Relaxed surfaces of Ba3Cs2Au15Ag3 (R3m)

Miller indices refer to the conventional cell with roughly a = 5.7 Å, c = 60.2 Å. A slab's termination, or an adsorbate's site, needn't be the most stable one. Unless it was free, the lattice is the bulk crystal's, which may come from another functional.

A (10-17) slab (15 Ag, 75 Au, 15 Ba and 10 Cs atoms), relaxed in r2SCAN+rVV10 with the first 25 atoms held:
115
Lattice="5.7073 0 0 -2.8536 23.1262 0 0 0 37.5839" pbc="T T F"
Ba 2.854 7.376 16.541
Cs 2.854 20.214 16.758
Au 2.854 13.039 17.085
Au 0 2.591 17.394
Ag 2.854 15.837 17.376
Au 1.427 10.611 17.531
Au 4.281 10.611 17.531
Au 0 5.401 17.677
Au 1.427 0.174 17.833
Au 4.28 0.174 17.833
Au 0 8.209 17.963
Ba 0 13.767 18.567
Ba 2.854 3.361 18.852
Au 2.854 9.032 19.39
Ag -1.427 17.069 19.518
Ag 1.427 17.069 19.518
Au 2.854 11.843 19.673
Au 1.427 6.634 19.82
Au 4.28 6.634 19.82
Au 2.854 14.682 19.941
Au 0 1.407 19.976
Au 0 4.235 20.249
Cs 2.854 20.339 20.488
Ba 0 9.841 20.825
Cs 0 22.679 21.043
Cs 2.866 18.963 6.186
Au 2.854 8.023 8.569
Au 2.853 20.973 8.834
Ag 2.853 10.722 8.939
Au 0 0.474 9.134
Au 1.353 5.647 9.071
Au 4.354 5.647 9.071
Au 0 3.232 9.32
Au -1.348 18.663 9.394
Au 1.349 18.663 9.391
Ba 0 8.719 9.843
Cs 2.851 15.34 10.014
Ba 0 21.72 10.103
Au 2.854 3.908 10.618
Ag -1.426 12.069 10.971
Ag 1.425 12.069 10.972
Au 2.854 6.763 11.156
Au 1.412 1.664 11.268
Au 4.296 1.664 11.268
Au 2.854 9.685 11.465
Au 2.853 19.605 11.537
Au 2.854 22.427 11.797
Ba 0 4.82 12.164
Cs -0.001 17.423 12.46
Au -0.001 10.494 12.767
Au 2.854 0.068 13.087
Ag 0 13.357 13.053
Au 1.419 8.079 13.234
Au 4.288 8.079 13.234
Au 2.854 2.902 13.367
Au -1.411 20.784 13.6
Au 1.41 20.785 13.6
Au 2.854 5.697 13.708
Ba 2.853 11.352 14.242
Ba 0 0.854 14.59
Au 0 6.534 15.089
Ag -1.44 14.583 15.192
Ag 1.44 14.583 15.192
Au 0 9.367 15.376
Au 1.421 4.143 15.527
Au 4.286 4.143 15.527
Au -0.001 12.208 15.632
Au 0 22.068 15.702
Au 2.854 1.758 15.953
Cs 0.001 17.858 16.154
Au 0 15.522 21.374
Au 2.853 5.038 21.691
Ag 0 18.3 21.668
Au -1.428 13.097 21.809
Au 1.426 13.097 21.809
Au 2.853 7.865 21.961
Au 1.404 2.641 22.196
Au 4.302 2.642 22.196
Au 2.853 10.711 22.243
Ba 2.853 16.247 22.861
Ba -0.001 5.745 23.178
Au -0.001 11.554 23.659
Ag -1.416 19.544 23.783
Ag 1.414 19.545 23.782
Au -0.001 14.364 23.956
Au 1.438 9.183 24.087
Au 4.267 9.182 24.087
Au 2.852 3.88 24.318
Au -0.001 17.173 24.271
Au 2.852 6.777 24.535
Cs -0.003 22.974 24.703
Ba 2.853 12.405 25.157
Au 2.852 17.927 25.61
Au -0.001 7.611 25.844
Ag 2.852 20.722 25.862
Cs -0.002 2.062 26.193
Au -0.002 10.428 26.23
Au -1.423 15.577 26.173
Au 1.42 15.578 26.173
Au 1.442 5.242 26.412
Au 4.263 5.242 26.412
Au -0.001 13.2 26.538
Ba -0.002 18.702 27.229
Ba 2.852 8.539 27.489
Ag -1.375 21.785 27.955
Ag 1.372 21.785 27.955
Au 2.852 14.001 28.169
Au -0.002 6.624 28.43
Au 1.464 11.62 28.387
Au 4.241 11.621 28.387
Au 2.852 16.736 28.412
Au 2.852 19.438 28.469
Au -0.001 9.274 28.914
Ba -0.002 14.747 29.422
Cs 2.851 4.857 29.787
